Relaxed structures from a DFT study of atomic Si adsorbed on Si-terminated Mo3Si(110)

They can include metastable forms and reference structures, such as a clean host or a free molecule. Learned potentials proposed many of the starting structures, and made any amorphous part.

A slab (Mo48Si25), relaxed in rev-vdW-DF2 with the first 32 atoms held:
73
Lattice="11.9807 0 0 -3.9936 11.2955 0 0 0 22.5" pbc="T T F"
Si 5.99 0 6
Si 9.984 1.412 6
Si 1.997 2.824 6
Si 5.99 4.236 6
Si -1.997 5.648 6
Si 1.997 7.06 6
Si 5.99 8.472 6
Si -1.997 9.884 6
Mo 0.499 0.706 6.865
Mo 3.494 0.706 6.865
Mo -0.499 3.53 6.865
Mo 8.486 3.53 6.865
Mo 4.493 6.354 6.865
Mo 7.488 6.354 6.865
Mo 0.499 9.178 6.865
Mo 3.494 9.178 6.865
Mo 7.987 0.706 7.729
Mo 5.99 2.118 7.729
Mo 3.994 3.53 7.729
Mo 1.997 4.942 7.729
Mo 0 6.354 7.729
Mo -1.997 7.766 7.729
Mo 7.987 9.178 7.729
Mo 5.99 10.589 7.729
Mo 1.498 2.118 8.594
Mo 10.483 2.118 8.594
Mo 6.489 4.942 8.594
Mo 9.485 4.942 8.594
Mo 2.496 7.766 8.594
Mo 5.491 7.766 8.594
Mo -1.498 10.589 8.594
Mo 1.498 10.589 8.594
Si 0.01 0.01 9.444
Si 3.985 1.394 9.438
Si 7.994 2.837 9.444
Si -0.003 4.232 9.44
Si 4.005 5.65 9.427
Si 7.973 7.045 9.438
Si -0.002 8.483 9.427
Si 3.984 9.87 9.449
Mo 9.438 0.639 10.295
Mo 6.562 0.773 10.329
Mo 5.431 3.439 10.318
Mo 2.562 3.604 10.315
Mo -1.449 6.44 10.315
Mo -2.562 9.09 10.318
Mo 6.529 9.268 10.329
Mo 1.445 6.278 10.356
Mo 3.989 7.739 11.115
Mo 1.974 9.164 11.115
Mo 1.992 0.706 11.167
Mo 0.007 2.126 11.163
Mo 9.989 3.538 11.163
Mo 7.989 4.937 11.167
Mo 5.989 6.34 11.158
Mo -0.012 10.583 11.158
Mo 4.446 2.054 12.114
Mo 7.543 2.187 12.094
Mo 0.444 4.863 12.097
Mo 3.537 4.988 12.094
Mo 8.443 7.699 12.113
Mo -0.469 7.82 12.094
Mo 4.448 10.525 12.123
Mo 7.536 10.664 12.094
Si 6.014 0.061 12.692
Si 9.941 1.35 12.684
Si 2.046 2.886 12.696
Si 5.943 4.165 12.691
Si -1.953 5.714 12.696
Si 6.041 8.514 12.692
Si -2.046 9.815 12.691
Si 1.957 7.003 12.791
Si 3.255 8.838 13.547

A slab (Mo48Si25), relaxed in rev-vdW-DF2 with the first 32 atoms held:
73
Lattice="11.9807 0 0 -3.9936 11.2955 0 0 0 22.5" pbc="T T F"
Si 5.99 0 6
Si 9.984 1.412 6
Si 1.997 2.824 6
Si 5.99 4.236 6
Si -1.997 5.648 6
Si 1.997 7.06 6
Si 5.99 8.472 6
Si -1.997 9.884 6
Mo 0.499 0.706 6.865
Mo 3.494 0.706 6.865
Mo -0.499 3.53 6.865
Mo 8.486 3.53 6.865
Mo 4.493 6.354 6.865
Mo 7.488 6.354 6.865
Mo 0.499 9.178 6.865
Mo 3.494 9.178 6.865
Mo 7.987 0.706 7.729
Mo 5.99 2.118 7.729
Mo 3.994 3.53 7.729
Mo 1.997 4.942 7.729
Mo 0 6.354 7.729
Mo -1.997 7.766 7.729
Mo 7.987 9.178 7.729
Mo 5.99 10.589 7.729
Mo 1.498 2.118 8.594
Mo 10.483 2.118 8.594
Mo 6.489 4.942 8.594
Mo 9.485 4.942 8.594
Mo 2.496 7.766 8.594
Mo 5.491 7.766 8.594
Mo -1.498 10.589 8.594
Mo 1.498 10.589 8.594
Si 0.009 0.01 9.435
Si 3.984 1.402 9.435
Si 7.996 2.839 9.437
Si -0.005 4.233 9.436
Si 3.999 5.661 9.44
Si 7.982 7.046 9.44
Si 0.005 8.474 9.436
Si 3.984 9.868 9.437
Mo 9.422 0.618 10.319
Mo 6.552 0.794 10.319
Mo 5.43 3.447 10.318
Mo 2.551 3.613 10.318
Mo 1.444 6.278 10.322
Mo -1.444 6.43 10.322
Mo -2.552 9.094 10.318
Mo 6.55 9.261 10.318
Mo 1.997 0.706 11.156
Mo -0.007 2.101 11.159
Mo 9.986 3.529 11.151
Mo 7.984 4.935 11.159
Mo 5.99 6.354 11.16
Mo 3.996 7.773 11.159
Mo 1.994 9.179 11.151
Mo 0.006 10.607 11.159
Mo 4.444 2.059 12.109
Mo 7.534 2.182 12.11
Mo 0.41 4.812 12.123
Mo 3.544 5.006 12.099
Mo 8.436 7.702 12.099
Mo -0.411 7.896 12.123
Mo 4.447 10.526 12.11
Mo 7.536 10.649 12.109
Si 6.037 0.065 12.687
Si 9.937 1.347 12.687
Si 2.037 2.882 12.696
Si 5.943 4.171 12.689
Si -1.962 5.724 12.706
Si 1.961 6.984 12.706
Si 6.037 8.537 12.689
Si -2.037 9.826 12.696
Si 0 6.355 14.161
